Relaxed point defects in CoNi7Si8 (P-1)

Each is one defect in a periodic cell, named by the atoms that it adds and removes. Nearby atoms may have rearranged, and its site needn't be the most stable one. Unless it was free, the lattice is the bulk crystal's, which may come from another functional.

One Ni vacancy (Co4Ni27Si32), relaxed in r2SCAN:
63
Lattice="-4.1197 3.7971 6.6089 8.2423 -7.5958 -0.0011 2.8057 11.3331 6.6082" pbc="T T T"
Si 6.561 -4.733 2.493
Ni 3.371 -3.034 2.465
Si 6.795 -1.516 2.474
Si 2.358 -0.915 2.482
Ni 4.601 -0.706 2.493
Co -0.794 0.732 2.465
Si 2.707 2.3 2.504
Si 0.71 1.549 3.952
Ni 7.091 -3.1 4.1
Ni 8.338 -0.791 4.133
Ni 2.99 0.675 4.129
Si 5.243 0.912 4.125
Co 4.233 3.021 4.144
Si 1.117 4.634 4.084
Si 4.88 -2.289 4.164
Si 10.294 2.244 5.749
Ni 0.471 3.072 5.673
Ni 3.365 -3.034 5.806
Si 6.8 -1.557 5.793
Si 2.349 -0.894 5.793
Ni 6.825 0.71 5.794
Ni -0.755 0.759 5.776
Si 2.697 2.254 5.751
Si 5.791 2.84 5.781
Si -1.796 2.909 5.763
Ni 8.053 3.06 5.764
Ni 2.704 4.514 5.788
Si 6.157 6.033 5.796
Si 1.697 6.63 5.768
Ni 3.951 6.867 5.78
Ni 4.611 -0.72 5.882
Ni 2.961 0.696 7.449
Si 0.766 1.552 7.396
Ni 4.217 3.015 7.441
Ni 6.449 4.449 7.438
Ni -1.13 4.484 7.442
Si 1.118 4.669 7.436
Ni 0.101 6.827 7.418
Ni 7.688 6.811 7.447
Ni 2.324 8.241 7.421
Si 4.579 8.46 7.429
Si 0.134 9.095 7.412
Ni 3.563 10.599 7.445
Si 5.225 0.854 7.475
Si 8.699 4.666 7.451
Si 4.223 5.282 7.461
Si -3.384 5.36 7.619
Si 5.813 2.845 9.088
Co 2.691 4.52 9.076
Si 6.191 6.037 9.11
Si 1.673 6.612 9.102
Ni 3.938 6.866 9.092
Ni -1.397 8.341 9.072
Si 2.035 9.823 9.083
Ni -0.173 10.642 9.102
Ni 6.449 4.439 10.74
Si 4.201 5.265 10.713
Co 7.7 6.797 10.731
Ni 2.333 8.248 10.74
Si 4.592 8.454 10.744
Ni 3.563 10.593 10.741
Si 0.465 12.303 10.714
Si 0.127 9.053 10.756
